Relaxed surfaces of SrLa4Pt4 (Pnma)

Miller indices refer to the conventional cell with roughly a = 7.9 Å, b = 15.6 Å, c = 8.1 Å. A slab's termination, or an adsorbate's site, needn't be the most stable one. Unless it was free, the lattice is the bulk crystal's, which may come from another functional.

A (100) slab (32 La, 32 Pt and 8 Sr atoms), relaxed in RPBE with the first 36 atoms held:
72
Lattice="8.1567 0 0 0 15.1738 0 0 0 30.9809" pbc="T T F"
Pt 5.032 3.793 11.851
La 2.682 1.517 12.321
La 2.682 6.07 12.321
La 5.475 9.103 12.253
La 5.475 13.657 12.253
Pt 3.125 11.38 12.723
La 6.821 1.796 13.507
La 6.821 5.791 13.507
Sr 8.107 11.38 13.74
Pt 1.111 3.793 13.849
Pt 0.377 8.11 13.907
Pt 0.377 14.651 13.907
Pt 4.456 0.523 14.698
Pt 4.456 7.064 14.698
Pt 5.189 11.38 14.756
Sr 4.029 3.793 14.865
La 2.743 9.383 15.099
La 2.743 13.378 15.099
Pt 7.203 3.793 15.882
La 6.76 9.103 16.284
La 6.76 13.657 16.284
La 1.397 1.517 16.352
La 1.397 6.07 16.352
Pt 0.954 11.38 16.754
La 5.414 1.796 17.538
La 5.414 5.791 17.538
Sr 4.128 11.38 17.771
Pt 2.967 3.793 17.881
Pt 3.701 8.11 17.938
Pt 3.701 14.651 17.938
Pt 7.779 0.523 18.729
Pt 7.779 7.064 18.729
Pt 7.046 11.38 18.787
Sr 0.05 3.793 18.896
La 1.336 9.383 19.13
La 1.336 13.378 19.13
Pt 7.426 3.793 8.056
Sr 2.436 11.38 8.108
La 1.424 1.447 8.623
La 1.424 6.14 8.623
La 6.266 9.351 8.744
La 6.266 13.409 8.744
La 5.414 1.917 9.425
La 5.414 5.67 9.425
Pt 2.916 3.793 9.837
Pt 3.697 7.955 9.866
Pt 3.697 14.806 9.866
Pt 7.735 11.38 10.148
Pt 4.731 11.38 10.244
Pt 7.671 0.417 10.633
Pt 7.671 7.17 10.633
Sr 0.035 3.793 10.919
La 1.494 9.369 11.128
La 1.494 13.392 11.128
Pt 5.144 3.793 20.118
La 5.629 8.985 20.208
La 5.629 13.776 20.208
La 2.778 1.61 20.311
La 2.778 5.977 20.311
Pt 4.099 11.38 21.248
Pt 1.241 11.38 21.398
La 7.061 1.765 21.685
La 7.061 5.822 21.685
Pt 0.122 8.542 21.668
Pt 0.122 14.219 21.668
Pt 1.155 3.793 21.755
Pt 4.475 0.532 22.344
Pt 4.475 7.055 22.344
La 2.67 9.305 22.869
La 2.67 13.456 22.869
Sr 6.802 11.38 22.973
Sr 3.867 3.793 23.296

A (100) slab (32 La, 32 Pt and 8 Sr atoms), relaxed in RPBE with the first 36 atoms held:
72
Lattice="8.1567 0 0 0 15.1738 0 0 0 30.9809" pbc="T T F"
Pt 7.426 3.793 6.806
Sr 2.436 11.38 6.858
La 1.424 1.447 7.373
La 1.424 6.14 7.373
La 6.266 9.351 7.494
La 6.266 13.409 7.494
La 5.414 1.917 8.175
La 5.414 5.67 8.175
Pt 2.916 3.793 8.587
Pt 3.697 7.955 8.616
Pt 3.697 14.806 8.616
Pt 7.735 11.38 8.898
Pt 4.731 11.38 8.994
Pt 7.671 0.417 9.383
Pt 7.671 7.17 9.383
Sr 0.035 3.793 9.669
La 1.494 9.369 9.878
La 1.494 13.392 9.878
Pt 5.032 3.793 10.601
La 5.475 9.103 11.003
La 5.475 13.657 11.003
La 2.682 1.517 11.071
La 2.682 6.07 11.071
Pt 3.125 11.38 11.473
La 6.821 1.796 12.257
La 6.821 5.791 12.257
Sr 8.107 11.38 12.49
Pt 1.111 3.793 12.599
Pt 0.377 8.11 12.657
Pt 0.377 14.651 12.657
Pt 4.456 0.523 13.448
Pt 4.456 7.064 13.448
Pt 5.189 11.38 13.506
Sr 4.029 3.793 13.615
La 2.743 9.383 13.849
La 2.743 13.378 13.849
Pt 7.196 3.793 14.632
La 6.708 9.158 15.022
La 6.708 13.602 15.022
La 1.396 1.51 15.108
La 1.396 6.077 15.108
Pt 0.958 11.38 15.509
La 5.433 1.829 16.319
La 5.433 5.758 16.319
Pt 3.707 8.095 16.57
Sr 4.097 11.38 16.638
Pt 3.707 14.666 16.57
Pt 3.021 3.793 16.693
Pt 7.795 0.588 17.52
Pt 7.795 6.999 17.52
Pt 7.033 11.38 17.471
Sr 0.024 3.793 17.635
La 1.273 9.379 17.897
La 1.273 13.382 17.897
Pt 5.155 3.793 18.91
La 2.749 1.623 19.034
La 2.749 5.964 19.034
La 5.609 8.954 18.951
La 5.609 13.807 18.951
Pt 4.129 11.38 20.01
Pt 1.272 11.38 20.143
La 7.077 1.765 20.449
La 7.077 5.822 20.449
Pt 0.088 8.574 20.45
Pt 0.088 14.187 20.45
Pt 1.158 3.793 20.507
Pt 4.459 0.546 21.058
Pt 4.459 7.041 21.058
La 2.68 9.298 21.613
La 2.68 13.462 21.613
Sr 6.818 11.38 21.714
Sr 3.866 3.793 22.035

A (100) slab with H added as an adsorbate (1 H, 32 La, 32 Pt and 8 Sr atoms), relaxed in RPBE with the first 36 atoms held:
73
Lattice="8.1567 0 0 0 15.1738 0 0 0 30.9809" pbc="T T F"
Pt 7.426 3.793 6.806
Sr 2.436 11.38 6.858
La 1.424 1.447 7.373
La 1.424 6.14 7.373
La 6.266 9.351 7.494
La 6.266 13.409 7.494
La 5.414 1.917 8.175
La 5.414 5.67 8.175
Pt 2.916 3.793 8.587
Pt 3.697 7.955 8.616
Pt 3.697 14.806 8.616
Pt 7.735 11.38 8.898
Pt 4.731 11.38 8.994
Pt 7.671 0.417 9.383
Pt 7.671 7.17 9.383
Sr 0.035 3.793 9.669
La 1.494 9.369 9.878
La 1.494 13.392 9.878
Pt 5.032 3.793 10.601
La 5.475 9.103 11.003
La 5.475 13.657 11.003
La 2.682 1.517 11.071
La 2.682 6.07 11.071
Pt 3.125 11.38 11.473
La 6.821 1.796 12.257
La 6.821 5.791 12.257
Sr 8.107 11.38 12.49
Pt 1.111 3.793 12.599
Pt 0.377 8.11 12.657
Pt 0.377 14.651 12.657
Pt 4.456 0.523 13.448
Pt 4.456 7.064 13.448
Pt 5.189 11.38 13.506
Sr 4.029 3.793 13.615
La 2.743 9.383 13.849
La 2.743 13.378 13.849
Pt 7.201 3.793 14.661
La 6.649 9.1 14.96
La 6.649 13.661 14.96
La 1.399 1.542 15.097
La 1.399 6.045 15.097
Pt 0.815 11.38 15.489
La 5.436 1.874 16.358
La 5.436 5.713 16.358
Pt 3.78 8.089 16.521
Pt 3.78 14.671 16.521
Pt 3.053 3.793 16.767
Sr 4.175 11.38 16.769
Pt 7.838 0.649 17.535
Pt 7.838 6.938 17.535
Sr 0.05 3.793 17.695
La 1.274 9.359 17.689
Pt 7.052 11.38 17.742
La 1.274 13.402 17.689
La 5.791 8.792 18.917
La 5.791 13.968 18.917
Pt 5.21 3.793 19.029
La 2.728 1.543 19.118
La 2.728 6.044 19.118
Pt 2.219 11.38 19.528
Pt 4.902 11.38 20.078
Pt 0.573 8.241 20.271
Pt 0.573 14.52 20.271
Pt 1.224 3.793 20.546
La 7.15 1.841 20.604
La 7.15 5.746 20.604
Pt 4.573 0.582 21.101
Pt 4.573 7.005 21.101
Sr 7.772 11.38 21.247
La 2.975 9.413 21.564
La 2.975 13.348 21.564
Sr 3.887 3.793 22.092
H 1.974 11.38 22.764

A (100) slab with H added as an adsorbate (1 H, 32 La, 32 Pt and 8 Sr atoms), relaxed in RPBE with the first 36 atoms held:
73
Lattice="8.1567 0 0 0 15.1738 0 0 0 30.9809" pbc="T T F"
Pt 7.426 3.793 6.806
Sr 2.436 11.38 6.858
La 1.424 1.447 7.373
La 1.424 6.14 7.373
La 6.266 9.351 7.494
La 6.266 13.409 7.494
La 5.414 1.917 8.175
La 5.414 5.67 8.175
Pt 2.916 3.793 8.587
Pt 3.697 7.955 8.616
Pt 3.697 14.806 8.616
Pt 7.735 11.38 8.898
Pt 4.731 11.38 8.994
Pt 7.671 0.417 9.383
Pt 7.671 7.17 9.383
Sr 0.035 3.793 9.669
La 1.494 9.369 9.878
La 1.494 13.392 9.878
Pt 5.032 3.793 10.601
La 5.475 9.103 11.003
La 5.475 13.657 11.003
La 2.682 1.517 11.071
La 2.682 6.07 11.071
Pt 3.125 11.38 11.473
La 6.821 1.796 12.257
La 6.821 5.791 12.257
Sr 8.107 11.38 12.49
Pt 1.111 3.793 12.599
Pt 0.377 8.11 12.657
Pt 0.377 14.651 12.657
Pt 4.456 0.523 13.448
Pt 4.456 7.064 13.448
Pt 5.189 11.38 13.506
Sr 4.029 3.793 13.615
La 2.743 9.383 13.849
La 2.743 13.378 13.849
Pt 7.191 3.794 14.65
La 6.675 9.104 14.986
La 6.675 13.657 14.986
La 1.396 1.538 15.089
La 1.396 6.049 15.09
Pt 0.831 11.38 15.521
La 5.42 1.867 16.33
La 5.421 5.72 16.331
Pt 3.78 8.103 16.52
Pt 3.779 14.658 16.52
Pt 3.031 3.794 16.729
Sr 4.172 11.38 16.768
Pt 7.841 0.611 17.45
Pt 7.842 6.975 17.451
Sr 0.004 3.793 17.7
La 1.297 9.37 17.747
La 1.297 13.39 17.747
Pt 7.058 11.38 17.777
Pt 5.184 3.792 18.948
La 5.796 8.774 18.914
La 5.796 13.987 18.914
La 2.708 1.552 19.08
La 2.707 6.034 19.08
Pt 2.026 11.38 19.725
Pt 4.759 11.381 20.009
Pt 0.497 8.213 20.279
Pt 0.496 14.548 20.278
Pt 1.284 3.793 20.481
La 7.124 1.94 20.761
La 7.124 5.647 20.76
Pt 4.556 0.613 21.047
Pt 4.556 6.975 21.047
Sr 7.536 11.38 21.29
La 2.969 9.288 21.524
La 2.969 13.473 21.524
Sr 4.011 3.793 22.085
H 6.513 3.794 22.276

A (100) slab with H added as an adsorbate (1 H, 32 La, 32 Pt and 8 Sr atoms), relaxed in RPBE with the first 36 atoms held:
73
Lattice="8.1567 0 0 0 15.1738 0 0 0 30.9809" pbc="T T F"
Sr 3.867 3.793 6.435
Sr 6.802 11.38 6.758
La 2.67 9.305 6.862
La 2.67 13.456 6.862
Pt 4.475 0.532 7.387
Pt 4.475 7.055 7.387
La 7.061 1.765 8.046
Pt 1.155 3.793 7.976
La 7.061 5.822 8.046
Pt 0.122 8.542 8.063
Pt 0.122 14.219 8.063
Pt 1.241 11.38 8.333
Pt 4.099 11.38 8.483
La 2.778 1.61 9.42
La 2.778 5.977 9.42
La 5.629 8.985 9.522
La 5.629 13.776 9.522
Pt 5.144 3.793 9.613
La 1.336 9.383 10.601
La 1.336 13.378 10.601
Sr 0.05 3.793 10.835
Pt 7.046 11.38 10.944
Pt 7.779 0.523 11.002
Pt 7.779 7.064 11.002
Pt 3.701 8.11 11.793
Pt 3.701 14.651 11.793
Pt 2.967 3.793 11.85
Sr 4.128 11.38 11.96
La 5.414 1.796 12.193
La 5.414 5.791 12.193
Pt 0.954 11.38 12.977
La 1.397 1.517 13.379
La 1.397 6.07 13.379
La 6.76 9.103 13.447
La 6.76 13.657 13.447
Pt 7.203 3.793 13.849
La 2.731 9.408 14.608
La 2.723 13.353 14.629
Sr 4.078 3.782 14.848
Pt 4.46 0.528 15.023
Pt 4.445 7.042 15.033
Pt 5.198 11.383 15.001
Pt 0.359 8.135 15.728
Pt 1.106 3.785 15.813
Pt 0.361 14.607 15.793
Sr 8.101 11.383 16.074
La 6.833 1.732 16.268
La 6.827 5.841 16.259
Pt 3.091 11.361 17.054
La 2.823 1.644 17.451
La 2.833 5.887 17.46
La 5.311 9.157 17.485
La 5.345 13.577 17.477
Pt 5.078 3.792 17.98
La 1.406 9.23 18.534
La 1.484 13.41 18.653
Sr 0.052 3.8 18.803
Pt 7.629 0.36 19.153
Pt 7.575 7.169 19.155
Pt 4.748 11.368 19.522
Pt 7.756 11.34 19.613
Pt 3.715 14.879 19.813
Pt 3.655 7.947 19.903
Pt 2.946 3.796 20.168
La 5.475 1.932 20.42
La 5.424 5.643 20.444
La 6.288 9.319 21.003
La 6.267 13.386 21.002
La 1.444 1.434 21.134
La 1.432 6.151 21.145
Sr 2.409 11.054 21.567
H 3.773 3.725 21.675
Pt 7.524 3.782 21.7

A (100) slab (32 La, 32 Pt and 8 Sr atoms), relaxed in RPBE with the first 36 atoms held:
72
Lattice="8.1567 0 0 0 15.1738 0 0 0 30.9809" pbc="T T F"
Pt 7.426 3.793 6.806
Sr 2.436 11.38 6.858
La 1.424 1.447 7.373
La 1.424 6.14 7.373
La 6.266 9.351 7.494
La 6.266 13.409 7.494
La 5.414 1.917 8.175
La 5.414 5.67 8.175
Pt 2.916 3.793 8.587
Pt 3.697 7.955 8.616
Pt 3.697 14.806 8.616
Pt 7.735 11.38 8.898
Pt 4.731 11.38 8.994
Pt 7.671 0.417 9.383
Pt 7.671 7.17 9.383
Sr 0.035 3.793 9.669
La 1.494 9.369 9.878
La 1.494 13.392 9.878
Pt 5.032 3.793 10.601
La 5.475 9.103 11.003
La 5.475 13.657 11.003
La 2.682 1.517 11.071
La 2.682 6.07 11.071
Pt 3.125 11.38 11.473
La 6.821 1.796 12.257
La 6.821 5.791 12.257
Sr 8.107 11.38 12.49
Pt 1.111 3.793 12.599
Pt 0.377 8.11 12.657
Pt 0.377 14.651 12.657
Pt 4.456 0.523 13.448
Pt 4.456 7.064 13.448
Pt 5.189 11.38 13.506
Sr 4.029 3.793 13.615
La 2.743 9.383 13.849
La 2.743 13.378 13.849
Pt 7.197 3.793 14.652
La 6.669 9.107 14.977
La 6.669 13.654 14.977
La 1.399 1.53 15.091
La 1.399 6.057 15.091
Pt 0.827 11.38 15.512
La 5.436 1.871 16.36
La 5.436 5.716 16.36
Pt 3.77 8.093 16.517
Pt 3.77 14.668 16.517
Sr 4.155 11.38 16.739
Pt 3.05 3.793 16.756
Pt 7.843 0.624 17.512
Pt 7.843 6.963 17.512
Sr 0.04 3.793 17.671
La 1.289 9.386 17.74
Pt 7.026 11.38 17.727
La 1.289 13.375 17.74
La 5.764 8.792 18.888
La 5.764 13.969 18.888
Pt 5.214 3.793 18.99
La 2.694 1.535 19.077
La 2.694 6.052 19.077
Pt 1.998 11.38 19.762
Pt 4.734 11.38 19.979
Pt 0.517 8.288 20.292
Pt 0.517 14.473 20.292
Pt 1.219 3.793 20.521
La 7.161 1.837 20.58
La 7.161 5.75 20.58
Pt 4.559 0.623 21.042
Pt 4.559 6.964 21.042
Sr 7.507 11.38 21.299
La 2.988 9.299 21.546
La 2.988 13.462 21.546
Sr 3.897 3.793 22.042

A (100) slab with CO added as an adsorbate (1 C, 32 La, 1 O, 32 Pt and 8 Sr atoms), relaxed in RPBE with the first 36 atoms held:
74
Lattice="8.1567 0 0 0 15.1738 0 0 0 30.9809" pbc="T T F"
Sr 3.867 3.793 6.435
Sr 6.802 11.38 6.758
La 2.67 9.305 6.862
La 2.67 13.456 6.862
Pt 4.475 0.532 7.387
Pt 4.475 7.055 7.387
La 7.061 1.765 8.046
Pt 1.155 3.793 7.976
La 7.061 5.822 8.046
Pt 0.122 8.542 8.063
Pt 0.122 14.219 8.063
Pt 1.241 11.38 8.333
Pt 4.099 11.38 8.483
La 2.778 1.61 9.42
La 2.778 5.977 9.42
La 5.629 8.985 9.522
La 5.629 13.776 9.522
Pt 5.144 3.793 9.613
La 1.336 9.383 10.601
La 1.336 13.378 10.601
Sr 0.05 3.793 10.835
Pt 7.046 11.38 10.944
Pt 7.779 0.523 11.002
Pt 7.779 7.064 11.002
Pt 3.701 8.11 11.793
Pt 3.701 14.651 11.793
Pt 2.967 3.793 11.85
Sr 4.128 11.38 11.96
La 5.414 1.796 12.193
La 5.414 5.791 12.193
Pt 0.954 11.38 12.977
La 1.397 1.517 13.379
La 1.397 6.07 13.379
La 6.76 9.103 13.447
La 6.76 13.657 13.447
Pt 7.203 3.793 13.849
La 2.704 9.4 14.624
La 2.725 13.322 14.629
Pt 4.359 0.536 14.875
Sr 4.025 3.763 14.889
Pt 4.415 7.029 15
Pt 5.209 11.366 15.005
Pt 0.418 14.721 15.736
Pt 1.103 3.816 15.784
Pt 0.362 8.12 15.806
La 6.731 1.699 16.116
Sr 0.008 11.511 16.125
La 6.797 5.822 16.277
Pt 3.044 11.317 17.073
La 2.655 1.309 17.414
La 2.761 5.959 17.431
La 5.32 9.238 17.42
La 5.28 13.341 17.6
Pt 5.114 3.732 17.911
Pt 7.965 0.152 18.441
La 1.437 9.254 18.633
Sr 0.13 3.636 18.735
Pt 7.75 6.961 19.098
Pt 7.174 11.219 19.127
La 1.548 13.036 19.365
Pt 2.986 3.661 19.835
Pt 4.251 11.041 19.756
Pt 3.765 14.816 19.788
Pt 3.714 7.816 19.967
La 5.748 1.611 20.274
La 5.464 5.476 20.333
C 7.594 0.018 20.573
La 6.376 9.116 20.903
La 1.49 5.904 21.129
La 6.138 13.186 21.147
O 0.266 14.227 21.238
La 1.414 1.301 21.343
Pt 7.583 3.696 21.671
Sr 2.735 9.987 22.162

A (100) slab with CO added as an adsorbate (1 C, 32 La, 1 O, 32 Pt and 8 Sr atoms), relaxed in RPBE with the first 36 atoms held:
74
Lattice="8.1567 0 0 0 15.1738 0 0 0 30.9809" pbc="T T F"
Pt 7.426 3.793 6.806
Sr 2.436 11.38 6.858
La 1.424 1.447 7.373
La 1.424 6.14 7.373
La 6.266 9.351 7.494
La 6.266 13.409 7.494
La 5.414 1.917 8.175
La 5.414 5.67 8.175
Pt 2.916 3.793 8.587
Pt 3.697 7.955 8.616
Pt 3.697 14.806 8.616
Pt 7.735 11.38 8.898
Pt 4.731 11.38 8.994
Pt 7.671 0.417 9.383
Pt 7.671 7.17 9.383
Sr 0.035 3.793 9.669
La 1.494 9.369 9.878
La 1.494 13.392 9.878
Pt 5.032 3.793 10.601
La 5.475 9.103 11.003
La 5.475 13.657 11.003
La 2.682 1.517 11.071
La 2.682 6.07 11.071
Pt 3.125 11.38 11.473
La 6.821 1.796 12.257
La 6.821 5.791 12.257
Sr 8.107 11.38 12.49
Pt 1.111 3.793 12.599
Pt 0.377 8.11 12.657
Pt 0.377 14.651 12.657
Pt 4.456 0.523 13.448
Pt 4.456 7.064 13.448
Pt 5.189 11.38 13.506
Sr 4.029 3.793 13.615
La 2.743 9.383 13.849
La 2.743 13.378 13.849
Pt 7.189 3.792 14.625
La 6.765 9.173 15.041
La 6.763 13.587 15.042
La 1.397 1.495 15.118
La 1.395 6.088 15.124
Pt 0.98 11.377 15.51
La 5.426 1.799 16.31
La 5.429 5.778 16.316
Pt 3.616 8.063 16.621
Sr 4.055 11.383 16.56
Pt 3.61 14.691 16.636
Pt 3.006 3.791 16.668
Pt 7.016 11.372 17.392
Pt 7.788 0.554 17.477
Pt 7.793 7.02 17.493
Sr 0.006 3.787 17.633
La 1.239 9.43 18.07
La 1.22 13.324 18.074
Pt 5.148 3.787 18.9
La 2.79 1.667 19.009
La 2.775 5.921 19.018
La 5.489 9.037 18.956
La 5.489 13.699 18.984
Pt 3.654 11.357 19.756
Pt 0.755 11.352 20.314
La 7.033 1.67 20.394
La 7.007 5.89 20.397
Pt 1.122 3.781 20.484
Pt 7.921 8.697 20.569
Pt 7.916 14.011 20.586
Pt 4.373 7.087 21.047
Pt 4.417 0.529 21.063
La 2.614 13.313 21.835
La 2.596 9.494 21.881
Sr 3.833 3.781 22.023
Sr 6.284 11.344 22.074
C 3.722 11.521 22.924
O 4.293 10.453 23.425

A (100) slab with CO added as an adsorbate (1 C, 32 La, 1 O, 32 Pt and 8 Sr atoms), relaxed in RPBE with the first 36 atoms held:
74
Lattice="8.1567 0 0 0 15.1738 0 0 0 30.9809" pbc="T T F"
Sr 3.867 3.793 6.435
Sr 6.802 11.38 6.758
La 2.67 9.305 6.862
La 2.67 13.456 6.862
Pt 4.475 0.532 7.387
Pt 4.475 7.055 7.387
La 7.061 1.765 8.046
Pt 1.155 3.793 7.976
La 7.061 5.822 8.046
Pt 0.122 8.542 8.063
Pt 0.122 14.219 8.063
Pt 1.241 11.38 8.333
Pt 4.099 11.38 8.483
La 2.778 1.61 9.42
La 2.778 5.977 9.42
La 5.629 8.985 9.522
La 5.629 13.776 9.522
Pt 5.144 3.793 9.613
La 1.336 9.383 10.601
La 1.336 13.378 10.601
Sr 0.05 3.793 10.835
Pt 7.046 11.38 10.944
Pt 7.779 0.523 11.002
Pt 7.779 7.064 11.002
Pt 3.701 8.11 11.793
Pt 3.701 14.651 11.793
Pt 2.967 3.793 11.85
Sr 4.128 11.38 11.96
La 5.414 1.796 12.193
La 5.414 5.791 12.193
Pt 0.954 11.38 12.977
La 1.397 1.517 13.379
La 1.397 6.07 13.379
La 6.76 9.103 13.447
La 6.76 13.657 13.447
Pt 7.203 3.793 13.849
La 2.728 9.434 14.649
La 2.737 13.316 14.66
Pt 4.374 0.552 14.842
Sr 4.034 3.785 14.873
Pt 4.397 7.044 14.922
Pt 5.179 11.381 15.025
Pt 1.123 3.822 15.718
Pt 0.4 8.116 15.836
Pt 0.416 14.65 15.84
Sr 8.112 11.422 16.083
La 6.753 1.674 16.159
La 6.763 5.86 16.19
Pt 3.008 11.367 17.097
La 2.678 1.38 17.349
La 2.666 6.11 17.344
La 5.315 9.252 17.626
La 5.284 13.322 17.709
Pt 5.125 3.736 17.874
Pt 8.126 0.585 18.712
Sr 0.135 3.758 18.652
La 1.352 9.386 18.77
Pt 7.904 6.909 18.87
La 1.449 13.124 19.099
Pt 7.096 11.293 19.163
Pt 4.054 11.037 19.739
Pt 3.046 3.727 19.799
Pt 3.666 14.897 19.809
Pt 3.655 7.884 19.916
La 5.672 1.754 20.155
La 5.511 5.633 20.187
La 1.541 1.592 21.098
La 1.518 5.977 21.072
La 6.157 9.325 21.409
La 5.525 12.88 21.491
Pt 7.518 3.687 21.586
Sr 2.565 10.258 22.418
C 5.047 11.041 22.807
O 4.826 9.828 23.329

A (100) slab (32 La, 32 Pt and 8 Sr atoms), relaxed in RPBE with the first 36 atoms held:
72
Lattice="8.1567 0 0 0 15.1738 0 0 0 30.9809" pbc="T T F"
Sr 3.867 3.793 6.435
Sr 6.802 11.38 6.758
La 2.67 9.305 6.862
La 2.67 13.456 6.862
Pt 4.475 0.532 7.387
Pt 4.475 7.055 7.387
La 7.061 1.765 8.046
Pt 1.155 3.793 7.976
La 7.061 5.822 8.046
Pt 0.122 8.542 8.063
Pt 0.122 14.219 8.063
Pt 1.241 11.38 8.333
Pt 4.099 11.38 8.483
La 2.778 1.61 9.42
La 2.778 5.977 9.42
La 5.629 8.985 9.522
La 5.629 13.776 9.522
Pt 5.144 3.793 9.613
La 1.336 9.383 10.601
La 1.336 13.378 10.601
Sr 0.05 3.793 10.835
Pt 7.046 11.38 10.944
Pt 7.779 0.523 11.002
Pt 7.779 7.064 11.002
Pt 3.701 8.11 11.793
Pt 3.701 14.651 11.793
Pt 2.967 3.793 11.85
Sr 4.128 11.38 11.96
La 5.414 1.796 12.193
La 5.414 5.791 12.193
Pt 0.954 11.38 12.977
La 1.397 1.517 13.379
La 1.397 6.07 13.379
La 6.76 9.103 13.447
La 6.76 13.657 13.447
Pt 7.203 3.793 13.849
La 2.709 9.406 14.627
La 2.725 13.322 14.642
Pt 4.389 0.527 14.852
Sr 4.048 3.776 14.866
Pt 4.441 7.048 15.001
Pt 5.179 11.366 15.019
Pt 1.12 3.848 15.752
Pt 0.342 8.15 15.808
Pt 0.412 14.666 15.797
Sr 8.128 11.456 16.098
La 6.759 1.672 16.162
La 6.807 5.836 16.259
Pt 2.999 11.334 17.081
La 2.679 1.386 17.35
La 2.785 5.982 17.415
La 5.332 9.199 17.425
La 5.257 13.32 17.58
Pt 5.125 3.709 17.899
La 1.347 9.233 18.645
Pt 0.014 0.526 18.696
Sr 0.105 3.736 18.703
Pt 7.632 6.993 19.154
Pt 7.071 11.276 19.212
La 1.506 13.01 19.213
Pt 3.01 3.658 19.815
Pt 4.023 10.905 19.766
Pt 3.706 14.84 19.786
Pt 3.611 7.799 19.989
La 5.718 1.648 20.153
La 5.407 5.474 20.375
La 6.253 9.089 20.965
La 1.531 1.514 21.108
La 1.44 5.915 21.136
La 5.436 12.86 21.175
Pt 7.498 3.558 21.652
Sr 2.483 9.948 22.219
